Relaxed structures: Fm-3m Cu(111) on Pm-3m Pd3Sn(111)

16 cells of Cu(111) on 3 of Pd3Sn(111), with [1-10] along [1-21]; the film is strained by −3.1% and −3.1% in the plane and +1.9% along its normal. The learned potential PET-MAD placed the film on the substrate, for up to three pairs of terminations. DFT then relaxed up to 6 Å on each side of the interface, with the rest of the substrate held and the rest of the film rigid, and the same atoms of each slab alone.

The interface (Cu96Pd45Sn15), relaxed in r2SCAN+rVV10:
156
Lattice="0 9.781 0 -8.4706 -4.8905 0 0 0 35.84" pbc="T T F"
Sn -2.827 -1.629 6.967
Sn -5.65 3.262 6.967
Sn -0.003 3.262 6.967
Pd -7.058 -4.076 7.057
Pd -5.646 -1.626 7.057
Pd -7.049 0.813 7.065
Pd -4.235 0.815 7.057
Pd -1.402 0.813 7.065
Pd -8.469 3.265 7.057
Pd -2.822 3.265 7.057
Pd -4.226 5.703 7.065
Pd -1.411 5.705 7.057
Pd -7.071 -2.441 9.307
Pd -4.234 -2.439 9.312
Sn -5.644 -0.001 9.289
Pd -2.824 -0.005 9.312
Pd -4.247 2.45 9.307
Pd -7.057 2.452 9.312
Pd -1.41 2.452 9.312
Sn -8.467 4.889 9.289
Pd -5.648 4.886 9.312
Sn -2.82 4.889 9.289
Pd -0.001 4.886 9.312
Pd -1.423 7.34 9.307
Sn -5.647 -3.26 11.594
Pd -7.059 -0.815 11.594
Pd -4.235 -0.815 11.594
Pd -1.412 -0.815 11.594
Pd -5.647 1.63 11.594
Sn -2.824 1.63 11.594
Pd 0 1.63 11.594
Pd -7.059 4.075 11.594
Pd -4.235 4.075 11.594
Pd -1.412 4.075 11.594
Pd -2.824 6.521 11.594
Sn 0 6.521 11.594
Pd -7.047 -4.065 13.885
Sn -8.464 -1.625 13.906
Pd -5.656 -1.636 13.887
Pd -7.058 0.828 13.886
Pd -4.223 0.814 13.891
Pd -1.419 0.824 13.877
Pd -8.469 3.252 13.883
Sn -5.635 3.258 13.907
Pd -2.816 3.256 13.895
Pd -4.243 5.705 13.883
Pd -1.408 5.723 13.888
Sn -2.821 8.149 13.909
Sn -8.457 4.89 16.047
Sn -5.634 -0.002 16.103
Sn -2.809 4.893 16.102
Pd -7.027 -2.458 16.249
Pd -2.793 0.007 16.233
Pd -7.055 2.446 16.23
Pd -4.22 2.43 16.222
Pd -1.397 2.436 16.23
Pd -5.632 4.902 16.229
Pd 0 4.889 16.196
Pd -4.224 7.339 16.195
Pd -1.374 7.335 16.248
Cu -8.397 -2.423 18.482
Cu -6.28 -1.216 18.474
Cu -4.149 0.019 18.477
Cu -2.047 1.241 18.481
Cu -6.267 1.26 18.465
Cu -8.395 2.458 18.488
Cu -6.27 3.679 18.477
Cu -2.028 3.689 18.473
Cu -4.166 4.905 18.468
Cu -6.265 6.139 18.484
Cu -2.037 6.131 18.481
Cu -2.039 8.578 18.483
Cu -8.385 4.913 18.61
Cu -8.375 0.014 18.659
Cu -4.153 2.47 18.676
Cu -4.142 7.363 18.659
Cu -7.677 -3.638 20.619
Cu -5.573 -2.421 20.628
Cu -7.674 -1.21 20.644
Cu -3.441 -1.192 20.645
Cu -5.564 0.024 20.559
Cu -1.333 0.022 20.617
Cu -3.441 1.235 20.634
Cu -7.673 1.253 20.627
Cu -5.572 2.467 20.648
Cu -1.327 2.466 20.581
Cu -7.677 3.684 20.619
Cu -3.436 3.706 20.633
Cu -5.564 4.911 20.578
Cu -1.341 4.914 20.627
Cu -3.438 6.122 20.628
Cu -1.328 7.361 20.583
Cu -6.992 -2.456 22.727
Cu -4.879 -1.229 22.715
Cu -6.988 -0.008 22.715
Cu -2.755 -0.008 22.727
Cu -4.876 1.208 22.714
Cu -0.64 1.214 22.712
Cu -6.995 2.436 22.727
Cu -2.754 2.437 22.714
Cu -4.874 3.663 22.715
Cu -0.642 3.655 22.712
Cu -6.992 4.882 22.711
Cu -2.756 4.882 22.736
Cu -4.876 6.101 22.709
Cu -0.64 6.106 22.712
Cu -2.754 7.324 22.715
Cu -0.64 8.549 22.712
Cu -8.42 -2.483 24.808
Cu -6.303 -1.26 24.808
Cu -8.42 -0.038 24.808
Cu -4.185 -0.038 24.808
Cu -6.303 1.185 24.808
Cu -2.067 1.185 24.808
Cu -8.42 2.408 24.808
Cu -4.185 2.408 24.808
Cu -6.303 3.63 24.808
Cu -2.067 3.63 24.808
Cu -8.42 4.853 24.808
Cu -4.185 4.853 24.808
Cu -6.303 6.075 24.808
Cu -2.067 6.075 24.808
Cu -4.185 7.298 24.808
Cu -2.067 8.521 24.808
Cu -7.719 -3.711 26.876
Cu -5.601 -2.488 26.876
Cu -7.719 -1.266 26.876
Cu -3.484 -1.266 26.876
Cu -5.601 -0.043 26.876
Cu -1.366 -0.043 26.876
Cu -7.719 1.179 26.876
Cu -3.484 1.179 26.876
Cu -5.601 2.402 26.876
Cu -1.366 2.402 26.876
Cu -7.719 3.625 26.876
Cu -3.484 3.625 26.876
Cu -5.601 4.847 26.876
Cu -1.366 4.847 26.876
Cu -3.484 6.07 26.876
Cu -1.366 7.293 26.876
Cu -7.012 -2.487 28.949
Cu -4.895 -1.264 28.949
Cu -7.012 -0.042 28.949
Cu -2.777 -0.042 28.949
Cu -4.895 1.181 28.949
Cu -0.66 1.181 28.949
Cu -7.012 2.404 28.949
Cu -2.777 2.404 28.949
Cu -4.895 3.626 28.949
Cu -0.66 3.626 28.949
Cu -7.012 4.849 28.949
Cu -2.777 4.849 28.949
Cu -4.895 6.071 28.949
Cu -0.66 6.071 28.949
Cu -2.777 7.294 28.949
Cu -0.66 8.517 28.949

The strained slab of Fm-3m Cu(111) alone (Cu96), relaxed in r2SCAN+rVV10:
96
Lattice="0 9.781 0 -8.4706 -4.8905 0 0 0 24" pbc="T T F"
Cu -8.362 -2.394 6.773
Cu -6.245 -1.171 6.773
Cu -8.362 0.051 6.774
Cu -4.127 0.051 6.773
Cu -6.245 1.274 6.773
Cu -2.009 1.274 6.773
Cu -8.362 2.496 6.773
Cu -4.127 2.497 6.774
Cu -6.245 3.719 6.773
Cu -2.009 3.719 6.773
Cu -8.362 4.942 6.773
Cu -4.127 4.942 6.773
Cu -6.245 6.164 6.773
Cu -2.009 6.164 6.773
Cu -4.127 7.387 6.774
Cu -2.009 8.61 6.773
Cu -7.654 -3.611 8.854
Cu -5.536 -2.388 8.854
Cu -7.654 -1.166 8.854
Cu -3.418 -1.165 8.854
Cu -5.536 0.057 8.854
Cu -1.301 0.057 8.854
Cu -7.654 1.28 8.854
Cu -3.419 1.28 8.854
Cu -5.536 2.502 8.854
Cu -1.301 2.502 8.854
Cu -7.654 3.725 8.854
Cu -3.419 3.725 8.854
Cu -5.536 4.948 8.854
Cu -1.301 4.948 8.854
Cu -3.419 6.17 8.854
Cu -1.301 7.393 8.854
Cu -6.966 -2.416 10.948
Cu -4.848 -1.194 10.948
Cu -6.966 0.029 10.948
Cu -2.73 0.029 10.948
Cu -4.848 1.252 10.948
Cu -0.613 1.252 10.948
Cu -6.966 2.474 10.948
Cu -2.73 2.474 10.948
Cu -4.848 3.697 10.948
Cu -0.613 3.697 10.948
Cu -6.966 4.92 10.948
Cu -2.73 4.92 10.948
Cu -4.848 6.142 10.948
Cu -0.613 6.142 10.948
Cu -2.73 7.365 10.948
Cu -0.613 8.587 10.948
Cu -8.387 -2.43 13.034
Cu -6.269 -1.208 13.034
Cu -8.387 0.015 13.034
Cu -4.151 0.015 13.034
Cu -6.269 1.238 13.034
Cu -2.034 1.238 13.034
Cu -8.387 2.46 13.034
Cu -4.151 2.46 13.034
Cu -6.269 3.683 13.034
Cu -2.034 3.683 13.034
Cu -8.387 4.905 13.034
Cu -4.151 4.905 13.034
Cu -6.269 6.128 13.034
Cu -2.034 6.128 13.034
Cu -4.151 7.351 13.034
Cu -2.034 8.573 13.034
Cu -7.685 -3.658 15.102
Cu -5.568 -2.436 15.102
Cu -7.685 -1.213 15.102
Cu -3.45 -1.213 15.102
Cu -5.568 0.009 15.102
Cu -1.332 0.009 15.102
Cu -7.685 1.232 15.102
Cu -3.45 1.232 15.102
Cu -5.568 2.455 15.102
Cu -1.332 2.455 15.102
Cu -7.685 3.677 15.102
Cu -3.45 3.677 15.102
Cu -5.568 4.9 15.102
Cu -1.332 4.9 15.102
Cu -3.45 6.123 15.102
Cu -1.332 7.345 15.102
Cu -6.979 -2.434 17.176
Cu -4.861 -1.212 17.176
Cu -6.979 0.011 17.176
Cu -2.743 0.011 17.176
Cu -4.861 1.233 17.176
Cu -0.626 1.233 17.176
Cu -6.979 2.456 17.176
Cu -2.743 2.456 17.176
Cu -4.861 3.679 17.176
Cu -0.626 3.679 17.176
Cu -6.979 4.901 17.176
Cu -2.743 4.901 17.176
Cu -4.861 6.124 17.176
Cu -0.626 6.124 17.176
Cu -2.743 7.346 17.176
Cu -0.626 8.569 17.176
